Relaxed structures from a DFT study of Cu on Ru's site at the basal ⟨a⟩ edge dislocation in Ru (P63/mmc)

They can include metastable forms and reference structures, such as a clean host or a free molecule. Learned potentials proposed many of the starting structures, and made any amorphous part.

The defect in the dipole's cell (CuRu743), relaxed in PBEsol with the first 502 atoms held:
744
Lattice="41.8698 0 0 0.0729 25.5336 2.3305 0 0 9.3219" pbc="T T T"
Ru 9.901 5.577 0.554
Ru 4.471 1.298 0.74
Ru 15.733 1.311 0.733
Ru 7.262 1.406 0.698
Ru 10.095 1.443 0.69
Ru 12.938 1.419 0.696
Ru 4.173 5.471 0.749
Ru 16.022 5.474 0.738
Ru 7.103 5.578 0.681
Ru 13.245 5.621 0.669
Ru 35.215 0.752 0.82
Ru 37.989 0.869 0.803
Ru 40.768 1.008 0.784
Ru 1.676 1.15 0.764
Ru 18.534 1.159 0.763
Ru 29.698 4.915 0.788
Ru 32.416 4.92 0.789
Ru 26.981 4.971 0.786
Ru 35.134 4.976 0.785
Ru 24.264 5.072 0.781
Ru 37.849 5.077 0.781
Ru 21.541 5.201 0.775
Ru 40.57 5.202 0.775
Ru 1.43 5.335 0.768
Ru 18.815 5.339 0.767
Ru 8.628 3.496 1.405
Ru 11.547 3.532 1.365
Ru 0.19 3.17 1.537
Ru 20.036 3.173 1.536
Ru 2.963 3.311 1.514
Ru 17.249 3.324 1.504
Ru 5.788 3.47 1.456
Ru 14.428 3.473 1.461
Ru 31.063 7.032 1.546
Ru 25.691 7.139 1.548
Ru 28.376 7.061 1.546
Ru 33.751 7.065 1.547
Ru 36.436 7.144 1.549
Ru 36.339 11.405 1.531
Ru 38.963 11.541 1.546
Ru 38.817 15.85 1.534
Ru 28.304 2.821 1.577
Ru 31.051 2.791 1.58
Ru 33.801 2.825 1.576
Ru 25.554 2.906 1.566
Ru 36.548 2.911 1.566
Ru 22.799 3.031 1.552
Ru 39.3 3.033 1.553
Ru 23.013 7.254 1.551
Ru 39.115 7.257 1.551
Ru 20.35 7.39 1.56
Ru 41.782 7.389 1.557
Ru 2.553 7.53 1.575
Ru 17.712 7.539 1.58
Ru 5.15 7.698 1.622
Ru 15.136 7.723 1.636
Ru 41.578 11.687 1.561
Ru 2.316 11.837 1.58
Ru 17.971 11.848 1.583
Ru 4.92 11.984 1.602
Ru 15.368 11.998 1.605
Ru 7.533 12.089 1.621
Ru 10.146 12.115 1.636
Ru 12.755 12.094 1.623
Ru 41.43 16 1.55
Ru 2.19 16.139 1.56
Ru 4.835 16.262 1.568
Ru 7.493 16.35 1.574
Ru 15.468 16.273 1.569
Ru 10.153 16.38 1.577
Ru 12.812 16.356 1.575
Ru 7.663 7.888 1.708
Ru 12.62 7.874 1.74
Ru 10.159 7.818 1.769
Ru 11.422 5.6 2.842
Ru 8.68 5.588 2.918
Ru 8.665 1.425 3.028
Ru 11.523 1.447 3.008
Ru 14.332 1.374 3.049
Ru 5.598 5.536 3.048
Ru 36.601 0.806 3.144
Ru 39.378 0.937 3.123
Ru 0.287 1.079 3.105
Ru 19.927 1.083 3.104
Ru 3.072 1.224 3.084
Ru 17.135 1.235 3.081
Ru 5.876 1.366 3.051
Ru 28.34 4.937 3.118
Ru 31.057 4.91 3.119
Ru 33.775 4.941 3.117
Ru 25.622 5.018 3.114
Ru 36.492 5.023 3.114
Ru 22.904 5.135 3.109
Ru 39.209 5.138 3.109
Ru 0.062 5.268 3.103
Ru 20.179 5.269 3.102
Ru 2.804 5.402 3.094
Ru 17.424 5.408 3.087
Ru 14.637 5.551 3.055
Ru 33.728 9.185 3.083
Ru 36.386 9.271 3.089
Ru 39.031 9.393 3.096
Ru 20.483 9.535 3.108
Ru 41.662 9.532 3.106
Ru 2.405 9.682 3.123
Ru 17.877 9.694 3.126
Ru 38.906 13.695 3.076
Ru 41.514 13.845 3.095
Ru 2.259 13.991 3.11
Ru 4.883 14.128 3.126
Ru 15.413 14.139 3.127
Ru 7.516 14.218 3.138
Ru 12.781 14.225 3.141
Ru 10.149 14.255 3.145
Ru 38.666 18.003 3.083
Ru 41.309 18.143 3.099
Ru 2.106 18.274 3.105
Ru 4.784 18.389 3.108
Ru 15.529 18.399 3.109
Ru 7.47 18.469 3.11
Ru 10.157 18.503 3.111
Ru 12.845 18.476 3.11
Ru 38.25 22.219 3.148
Ru 41.029 22.362 3.119
Ru 1.918 22.499 3.104
Ru 4.67 22.621 3.091
Ru 15.664 22.633 3.09
Ru 7.418 22.709 3.08
Ru 10.166 22.745 3.076
Ru 12.916 22.717 3.08
Ru 33.83 0.711 3.159
Ru 4.992 9.849 3.151
Ru 15.295 9.866 3.158
Ru 7.577 9.971 3.202
Ru 10.145 9.992 3.228
Ru 12.716 9.982 3.209
Ru 10.095 3.496 3.707
Ru 12.965 3.523 3.729
Ru 4.374 3.387 3.818
Ru 15.847 3.402 3.819
Ru 7.219 3.535 3.766
Ru 6.004 24.78 3.836
Ru 14.339 24.794 3.835
Ru 8.776 24.852 3.818
Ru 11.563 24.857 3.816
Ru 29.679 2.797 3.911
Ru 32.426 2.8 3.909
Ru 26.929 2.857 3.902
Ru 35.174 2.863 3.902
Ru 24.178 2.965 3.89
Ru 37.924 2.969 3.89
Ru 21.42 3.101 3.875
Ru 40.679 3.101 3.876
Ru 1.574 3.241 3.858
Ru 18.645 3.248 3.851
Ru 29.719 7.038 3.877
Ru 32.407 7.041 3.877
Ru 35.094 7.098 3.878
Ru 24.351 7.192 3.88
Ru 37.776 7.198 3.88
Ru 21.679 7.32 3.885
Ru 40.451 7.322 3.884
Ru 1.236 7.458 3.894
Ru 19.028 7.463 3.896
Ru 3.858 7.61 3.922
Ru 16.419 7.627 3.931
Ru 37.652 11.47 3.869
Ru 40.271 11.614 3.884
Ru 1.012 11.762 3.901
Ru 3.618 11.914 3.922
Ru 16.671 11.926 3.925
Ru 6.225 12.043 3.942
Ru 14.065 12.057 3.946
Ru 40.121 15.926 3.873
Ru 0.873 16.07 3.886
Ru 3.511 16.205 3.895
Ru 6.163 16.311 3.901
Ru 14.141 16.321 3.902
Ru 8.823 16.374 3.906
Ru 11.482 16.376 3.906
Ru 39.795 20.197 3.889
Ru 0.649 20.329 3.881
Ru 3.369 20.455 3.876
Ru 16.955 20.466 3.876
Ru 6.086 20.557 3.871
Ru 8.803 20.618 3.868
Ru 11.521 20.618 3.868
Ru 14.239 20.567 3.871
Ru 36.747 24.236 3.919
Ru 39.541 24.381 3.892
Ru 0.451 24.524 3.873
Ru 3.228 24.663 3.855
Ru 17.116 24.674 3.852
Ru 6.408 7.809 3.983
Ru 13.884 7.835 4.021
Ru 8.841 12.116 3.961
Ru 11.449 12.112 3.962
Ru 8.9 7.882 4.086
Ru 11.399 7.853 4.086
Ru 10.269 5.571 5.209
Ru 13.051 5.58 5.301
Ru 40.768 1.008 5.445
Ru 1.677 1.151 5.426
Ru 18.533 1.158 5.423
Ru 4.471 1.296 5.399
Ru 15.732 1.314 5.398
Ru 7.263 1.408 5.362
Ru 10.099 1.441 5.35
Ru 12.938 1.415 5.354
Ru 29.699 4.918 5.45
Ru 32.417 4.917 5.449
Ru 26.981 4.971 5.446
Ru 35.133 4.976 5.447
Ru 24.264 5.072 5.442
Ru 37.85 5.078 5.442
Ru 21.542 5.2 5.436
Ru 40.57 5.203 5.437
Ru 1.424 5.335 5.429
Ru 18.805 5.34 5.428
Ru 4.2 5.466 5.408
Ru 16.055 5.485 5.403
Ru 6.974 5.611 5.356
Ru 35.058 9.222 5.416
Ru 37.711 9.328 5.423
Ru 40.349 9.462 5.431
Ru 1.101 9.605 5.444
Ru 19.177 9.613 5.447
Ru 37.604 13.618 5.395
Ru 40.21 13.77 5.416
Ru 0.951 13.918 5.433
Ru 3.57 14.062 5.449
Ru 39.986 18.074 5.423
Ru 0.77 18.21 5.434
Ru 3.444 18.335 5.437
Ru 6.126 18.435 5.439
Ru 14.188 18.442 5.44
Ru 8.813 18.493 5.441
Ru 11.502 18.498 5.441
Ru 0.54 22.431 5.442
Ru 3.295 22.563 5.428
Ru 17.041 22.574 5.428
Ru 6.044 22.671 5.416
Ru 8.793 22.734 5.408
Ru 11.54 22.739 5.406
Ru 14.29 22.681 5.415
Ru 35.215 0.753 5.481
Ru 37.99 0.869 5.463
Ru 3.703 9.761 5.466
Ru 16.585 9.782 5.469
Ru 6.28 9.925 5.505
Ru 14.003 9.938 5.516
Ru 16.725 14.076 5.45
Ru 6.198 14.183 5.463
Ru 8.833 14.246 5.474
Ru 14.098 14.19 5.466
Ru 11.465 14.251 5.474
Ru 39.644 22.291 5.46
Ru 8.864 9.995 5.552
Ru 11.425 9.997 5.553
Ru 8.654 3.524 6.037
Ru 5.778 3.46 6.131
Ru 11.563 3.492 6.06
Ru 14.411 3.491 6.104
Ru 10.173 24.868 6.145
Ru 28.303 2.821 6.237
Ru 31.052 2.791 6.241
Ru 33.8 2.825 6.238
Ru 25.555 2.905 6.227
Ru 36.549 2.911 6.227
Ru 22.8 3.03 6.213
Ru 39.301 3.033 6.214
Ru 0.189 3.17 6.199
Ru 20.034 3.174 6.195
Ru 2.968 3.313 6.171
Ru 17.253 3.323 6.17
Ru 31.063 7.032 6.207
Ru 25.691 7.139 6.209
Ru 28.375 7.061 6.207
Ru 33.75 7.065 6.208
Ru 36.436 7.144 6.209
Ru 23.013 7.254 6.212
Ru 39.115 7.258 6.212
Ru 20.35 7.39 6.219
Ru 41.782 7.389 6.219
Ru 2.556 7.528 6.234
Ru 17.717 7.541 6.242
Ru 36.338 11.404 6.192
Ru 38.963 11.541 6.207
Ru 41.578 11.687 6.222
Ru 2.316 11.837 6.241
Ru 17.971 11.849 6.244
Ru 38.818 15.85 6.194
Ru 41.43 15.999 6.211
Ru 2.19 16.139 6.221
Ru 4.835 16.262 6.229
Ru 7.493 16.349 6.235
Ru 15.468 16.273 6.23
Ru 10.152 16.38 6.238
Ru 12.812 16.356 6.235
Ru 38.414 20.13 6.224
Ru 41.158 20.264 6.215
Ru 2.01 20.394 6.209
Ru 4.727 20.509 6.204
Ru 15.597 20.52 6.204
Ru 7.445 20.594 6.2
Ru 10.162 20.626 6.198
Ru 12.879 20.6 6.2
Ru 38.146 24.308 6.234
Ru 40.931 24.453 6.213
Ru 1.84 24.595 6.194
Ru 18.507 24.604 6.193
Ru 4.617 24.726 6.174
Ru 15.727 24.736 6.174
Ru 7.388 24.823 6.159
Ru 12.949 24.831 6.153
Ru 5.148 7.696 6.282
Ru 15.139 7.734 6.302
Ru 4.92 11.984 6.263
Ru 15.369 11.998 6.266
Ru 7.533 12.088 6.28
Ru 10.145 12.115 6.297
Ru 12.755 12.094 6.286
Ru 10.139 7.82 6.431
Ru 7.669 7.877 6.381
Ru 12.633 7.89 6.387
Ru 8.727 5.606 7.514
Ru 11.46 5.591 7.553
Ru 3.073 1.223 7.745
Ru 17.135 1.237 7.741
Ru 5.872 1.363 7.715
Ru 8.673 1.441 7.674
Ru 11.529 1.432 7.689
Ru 14.325 1.382 7.705
Ru 5.578 5.539 7.727
Ru 14.614 5.551 7.693
Ru 33.728 9.184 7.744
Ru 38.906 13.695 7.737
Ru 38.669 18.001 7.742
Ru 7.418 22.709 7.742
Ru 10.167 22.744 7.737
Ru 12.915 22.716 7.74
Ru 33.826 0.711 7.824
Ru 36.601 0.808 7.803
Ru 39.378 0.937 7.785
Ru 0.286 1.079 7.766
Ru 19.926 1.083 7.765
Ru 28.34 4.937 7.779
Ru 31.057 4.91 7.78
Ru 33.775 4.941 7.779
Ru 25.622 5.018 7.775
Ru 36.492 5.023 7.775
Ru 22.904 5.135 7.77
Ru 39.209 5.138 7.77
Ru 0.06 5.268 7.764
Ru 20.178 5.269 7.763
Ru 2.807 5.401 7.752
Ru 17.427 5.41 7.752
Ru 36.386 9.271 7.75
Ru 39.031 9.393 7.757
Ru 20.483 9.535 7.768
Ru 41.662 9.532 7.768
Ru 2.405 9.682 7.783
Ru 17.878 9.694 7.788
Ru 4.992 9.846 7.812
Ru 15.296 9.871 7.82
Ru 41.515 13.844 7.756
Ru 2.259 13.991 7.771
Ru 4.883 14.127 7.786
Ru 15.413 14.14 7.789
Ru 7.516 14.219 7.8
Ru 12.781 14.225 7.801
Ru 10.149 14.255 7.806
Ru 41.309 18.143 7.761
Ru 2.105 18.275 7.767
Ru 4.785 18.389 7.769
Ru 15.53 18.399 7.77
Ru 7.469 18.47 7.771
Ru 10.158 18.503 7.772
Ru 12.845 18.476 7.771
Ru 38.255 22.221 7.804
Ru 41.028 22.362 7.781
Ru 1.919 22.499 7.765
Ru 4.671 22.622 7.751
Ru 15.664 22.633 7.752
Ru 7.572 9.978 7.861
Ru 10.147 9.992 7.889
Ru 12.711 9.979 7.872
Ru 7.233 3.523 8.403
Ru 10.09 3.501 8.373
Ru 12.978 3.547 8.415
Ru 21.419 3.101 8.536
Ru 40.678 3.101 8.538
Ru 1.576 3.241 8.517
Ru 18.647 3.249 8.515
Ru 4.365 3.387 8.488
Ru 15.836 3.402 8.469
Ru 29.719 7.039 8.538
Ru 32.407 7.04 8.538
Ru 35.094 7.1 8.539
Ru 24.351 7.193 8.541
Ru 37.776 7.197 8.541
Ru 21.679 7.32 8.545
Ru 40.451 7.322 8.545
Ru 37.652 11.469 8.53
Ru 40.271 11.614 8.545
Ru 40.12 15.926 8.534
Ru 0.873 16.071 8.547
Ru 39.789 20.197 8.549
Ru 0.649 20.33 8.542
Ru 3.37 20.455 8.537
Ru 16.956 20.466 8.537
Ru 6.086 20.557 8.532
Ru 8.803 20.615 8.529
Ru 11.521 20.622 8.529
Ru 14.238 20.566 8.532
Ru 0.45 24.524 8.534
Ru 3.229 24.663 8.515
Ru 17.116 24.675 8.513
Ru 6.003 24.781 8.498
Ru 8.778 24.85 8.479
Ru 14.338 24.793 8.495
Ru 11.565 24.858 8.479
Ru 29.678 2.797 8.571
Ru 32.425 2.8 8.572
Ru 26.929 2.857 8.563
Ru 35.175 2.863 8.563
Ru 24.178 2.964 8.551
Ru 37.923 2.969 8.551
Ru 1.237 7.458 8.554
Ru 19.03 7.463 8.559
Ru 3.858 7.607 8.583
Ru 16.42 7.631 8.595
Ru 1.012 11.762 8.562
Ru 3.618 11.912 8.583
Ru 16.671 11.928 8.587
Ru 6.224 12.047 8.604
Ru 8.841 12.112 8.62
Ru 11.449 12.118 8.625
Ru 14.064 12.053 8.607
Ru 3.511 16.204 8.556
Ru 6.163 16.312 8.562
Ru 14.141 16.32 8.564
Ru 8.823 16.373 8.567
Ru 11.483 16.377 8.567
Ru 36.747 24.234 8.578
Ru 39.541 24.382 8.554
Ru 6.411 7.811 8.66
Ru 13.888 7.837 8.66
Ru 8.905 7.877 8.739
Ru 11.405 7.865 8.753
Ru 35.058 9.221 10.077
Ru 37.71 9.328 10.084
Ru 40.349 9.461 10.092
Ru 1.102 9.605 10.105
Ru 19.177 9.613 10.107
Ru 3.701 9.763 10.126
Ru 16.581 9.779 10.133
Ru 37.604 13.62 10.057
Ru 40.21 13.77 10.077
Ru 0.951 13.918 10.094
Ru 3.57 14.063 10.11
Ru 16.725 14.075 10.112
Ru 6.198 14.181 10.124
Ru 8.833 14.248 10.134
Ru 11.465 14.249 10.136
Ru 14.098 14.192 10.126
Ru 39.985 18.074 10.086
Ru 0.77 18.21 10.094
Ru 3.444 18.335 10.098
Ru 6.126 18.434 10.101
Ru 14.188 18.444 10.101
Ru 8.813 18.495 10.102
Ru 11.502 18.497 10.102
Ru 39.642 22.291 10.123
Ru 0.54 22.431 10.102
Ru 3.295 22.563 10.089
Ru 17.041 22.575 10.089
Ru 6.044 22.671 10.077
Ru 8.793 22.735 10.068
Ru 11.541 22.739 10.069
Ru 14.289 22.68 10.076
Ru 6.283 9.923 10.167
Ru 14.004 9.938 10.177
Ru 8.863 10.001 10.21
Ru 11.424 9.991 10.218
Ru 4.617 24.724 10.837
Ru 15.725 24.739 10.833
Ru 7.392 24.823 10.816
Ru 12.953 24.833 10.817
Ru 10.167 24.869 10.807
Ru 38.411 20.131 10.888
Ru 41.159 20.264 10.876
Ru 2.01 20.394 10.87
Ru 4.728 20.509 10.865
Ru 15.597 20.52 10.865
Ru 7.445 20.593 10.861
Ru 10.162 20.626 10.859
Ru 12.88 20.6 10.861
Ru 38.145 24.309 10.896
Ru 40.932 24.453 10.874
Ru 1.84 24.595 10.855
Ru 18.506 24.604 10.854
Ru 26.884 0.743 0.824
Ru 29.656 0.672 0.836
Ru 32.442 0.68 0.834
Ru 24.104 0.863 0.803
Ru 21.322 1.007 0.785
Ru 28.488 15.539 1.444
Ru 31.053 15.547 1.428
Ru 28.437 11.304 1.517
Ru 31.07 11.28 1.512
Ru 33.704 11.313 1.518
Ru 25.805 11.395 1.53
Ru 23.184 11.532 1.547
Ru 25.931 15.642 1.506
Ru 33.636 15.56 1.461
Ru 36.218 15.694 1.505
Ru 23.344 15.841 1.535
Ru 20.574 11.69 1.564
Ru 20.74 16.006 1.551
Ru 18.112 16.15 1.563
Ru 28.553 17.659 2.924
Ru 31.058 17.692 2.882
Ru 28.462 13.439 3.031
Ru 31.07 13.416 3.02
Ru 33.684 13.45 3.038
Ru 33.537 17.657 2.968
Ru 26.053 17.786 3.048
Ru 36.063 17.839 3.035
Ru 25.493 0.799 3.143
Ru 22.714 0.933 3.126
Ru 28.408 9.179 3.082
Ru 31.068 9.153 3.08
Ru 25.752 9.259 3.089
Ru 23.108 9.387 3.097
Ru 25.846 13.522 3.057
Ru 36.299 13.549 3.054
Ru 23.246 13.689 3.075
Ru 20.644 13.847 3.096
Ru 18.034 14.001 3.113
Ru 23.496 17.994 3.08
Ru 20.871 18.147 3.105
Ru 18.209 18.285 3.107
Ru 23.969 22.209 3.148
Ru 21.189 22.363 3.126
Ru 18.42 22.508 3.105
Ru 28.274 0.702 3.163
Ru 31.048 0.666 3.168
Ru 26.816 22.048 3.222
Ru 29.678 22.024 3.243
Ru 32.578 21.963 3.249
Ru 35.445 22.083 3.188
Ru 29.754 11.283 3.845
Ru 32.386 11.291 3.845
Ru 29.785 15.546 3.762
Ru 32.345 15.541 3.77
Ru 27.207 15.589 3.8
Ru 34.934 15.608 3.816
Ru 27.032 7.095 3.878
Ru 27.121 11.353 3.853
Ru 35.022 11.352 3.855
Ru 24.492 11.457 3.871
Ru 21.878 11.612 3.886
Ru 19.272 11.769 3.904
Ru 24.627 15.751 3.856
Ru 37.514 15.774 3.852
Ru 22.04 15.924 3.878
Ru 19.426 16.078 3.888
Ru 16.792 16.215 3.897
Ru 25.161 20.05 3.913
Ru 37.027 20.064 3.905
Ru 22.419 20.198 3.896
Ru 19.678 20.338 3.884
Ru 33.946 24.115 3.949
Ru 25.49 24.223 3.922
Ru 22.69 24.377 3.896
Ru 19.901 24.529 3.873
Ru 34.246 19.93 3.975
Ru 28.206 19.962 4.042
Ru 28.294 24.105 3.965
Ru 31.132 24.093 3.953
Ru 30.975 19.938 4.097
Ru 32.299 17.643 5.242
Ru 29.788 17.684 5.23
Ru 27.323 17.692 5.291
Ru 34.799 17.729 5.331
Ru 21.321 1.007 5.446
Ru 27.079 9.216 5.415
Ru 29.738 9.162 5.411
Ru 32.398 9.163 5.412
Ru 24.429 9.323 5.423
Ru 21.793 9.459 5.432
Ru 29.766 13.427 5.354
Ru 32.376 13.422 5.358
Ru 27.152 13.48 5.375
Ru 34.993 13.493 5.378
Ru 24.547 13.609 5.397
Ru 21.947 13.767 5.418
Ru 19.34 13.925 5.435
Ru 24.812 17.908 5.385
Ru 37.359 17.923 5.398
Ru 22.196 18.074 5.428
Ru 19.543 18.218 5.435
Ru 16.87 18.346 5.439
Ru 19.801 22.438 5.444
Ru 26.88 0.743 5.482
Ru 29.663 0.676 5.5
Ru 32.437 0.68 5.497
Ru 24.106 0.862 5.467
Ru 34.013 22.001 5.549
Ru 25.379 22.131 5.5
Ru 36.854 22.148 5.493
Ru 22.579 22.287 5.472
Ru 28.261 22.011 5.598
Ru 31.141 22.039 5.582
Ru 31.065 15.539 6.093
Ru 28.497 15.553 6.113
Ru 33.637 15.564 6.121
Ru 28.439 11.311 6.176
Ru 31.07 11.281 6.174
Ru 33.705 11.318 6.179
Ru 25.806 11.396 6.192
Ru 23.185 11.534 6.208
Ru 20.575 11.691 6.225
Ru 25.92 15.663 6.164
Ru 36.226 15.686 6.17
Ru 23.344 15.841 6.199
Ru 20.737 16.003 6.214
Ru 18.112 16.15 6.223
Ru 23.809 20.127 6.239
Ru 21.042 20.269 6.22
Ru 18.318 20.404 6.21
Ru 24.089 24.298 6.241
Ru 21.294 24.454 6.214
Ru 26.564 19.971 6.27
Ru 35.66 19.989 6.262
Ru 29.709 24.083 6.307
Ru 32.553 24.107 6.284
Ru 26.889 24.162 6.269
Ru 35.349 24.17 6.261
Ru 29.86 19.94 6.449
Ru 32.548 19.954 6.37
Ru 28.592 17.693 7.543
Ru 31.047 17.702 7.564
Ru 33.545 17.654 7.609
Ru 28.408 9.178 7.744
Ru 31.066 9.157 7.742
Ru 25.752 9.262 7.75
Ru 28.461 13.436 7.695
Ru 31.069 13.426 7.687
Ru 33.685 13.444 7.698
Ru 25.852 13.541 7.715
Ru 36.297 13.554 7.718
Ru 23.249 13.688 7.739
Ru 26.081 17.798 7.691
Ru 36.063 17.838 7.709
Ru 28.269 0.698 7.822
Ru 31.053 0.667 7.83
Ru 25.495 0.798 7.807
Ru 22.714 0.933 7.786
Ru 23.109 9.388 7.758
Ru 20.645 13.848 7.758
Ru 18.034 14.002 7.773
Ru 23.511 17.997 7.755
Ru 20.874 18.147 7.762
Ru 18.209 18.284 7.769
Ru 35.443 22.068 7.845
Ru 23.984 22.203 7.826
Ru 21.186 22.364 7.784
Ru 18.421 22.508 7.767
Ru 29.68 21.99 7.949
Ru 32.594 22.036 7.904
Ru 26.799 22.057 7.851
Ru 32.351 15.535 8.434
Ru 29.775 15.555 8.423
Ru 27.032 7.091 8.539
Ru 27.122 11.345 8.513
Ru 29.754 11.296 8.502
Ru 32.386 11.29 8.505
Ru 35.022 11.356 8.516
Ru 24.495 11.47 8.529
Ru 21.879 11.611 8.547
Ru 27.218 15.59 8.478
Ru 34.927 15.622 8.481
Ru 24.641 15.758 8.515
Ru 37.516 15.771 8.514
Ru 22.046 15.924 8.536
Ru 19.681 20.337 8.545
Ru 19.901 24.529 8.534
Ru 19.272 11.769 8.565
Ru 19.428 16.078 8.55
Ru 16.792 16.216 8.558
Ru 25.22 20.045 8.595
Ru 34.128 19.971 8.617
Ru 37.05 20.062 8.57
Ru 22.408 20.199 8.555
Ru 28.288 24.123 8.611
Ru 31.126 24.068 8.64
Ru 33.958 24.137 8.607
Ru 25.491 24.217 8.589
Ru 22.69 24.374 8.556
Ru 27.991 19.919 8.664
Ru 31.327 19.944 8.746
Ru 29.796 17.694 9.888
Ru 32.25 17.66 9.896
Ru 29.766 13.416 10.019
Ru 32.374 13.426 10.022
Ru 27.152 13.483 10.034
Ru 34.993 13.489 10.037
Cu 27.307 17.716 9.959
Ru 34.787 17.749 9.995
Ru 27.079 9.225 10.075
Ru 29.738 9.159 10.072
Ru 32.397 9.164 10.072
Ru 24.428 9.319 10.083
Ru 21.793 9.46 10.093
Ru 24.545 13.605 10.059
Ru 21.947 13.768 10.078
Ru 19.34 13.926 10.096
Ru 24.82 17.896 10.055
Ru 37.351 17.926 10.057
Ru 22.214 18.075 10.082
Ru 19.541 18.218 10.098
Ru 16.871 18.346 10.1
Ru 22.575 22.288 10.126
Ru 19.804 22.437 10.107
Ru 28.23 22.02 10.21
Ru 34.025 22.042 10.208
Ru 25.404 22.116 10.186
Ru 36.857 22.148 10.152
Ru 31.146 21.972 10.281
Ru 35.617 20.013 10.91
Ru 23.786 20.122 10.894
Ru 21.05 20.265 10.879
Ru 18.318 20.404 10.871
Ru 29.707 24.092 10.946
Ru 26.893 24.157 10.936
Ru 35.354 24.179 10.924
Ru 24.09 24.295 10.898
Ru 21.295 24.454 10.876
Ru 32.843 19.891 11.025
Ru 26.716 19.977 10.974
Ru 32.544 24.084 10.959
Ru 29.461 19.923 11.06
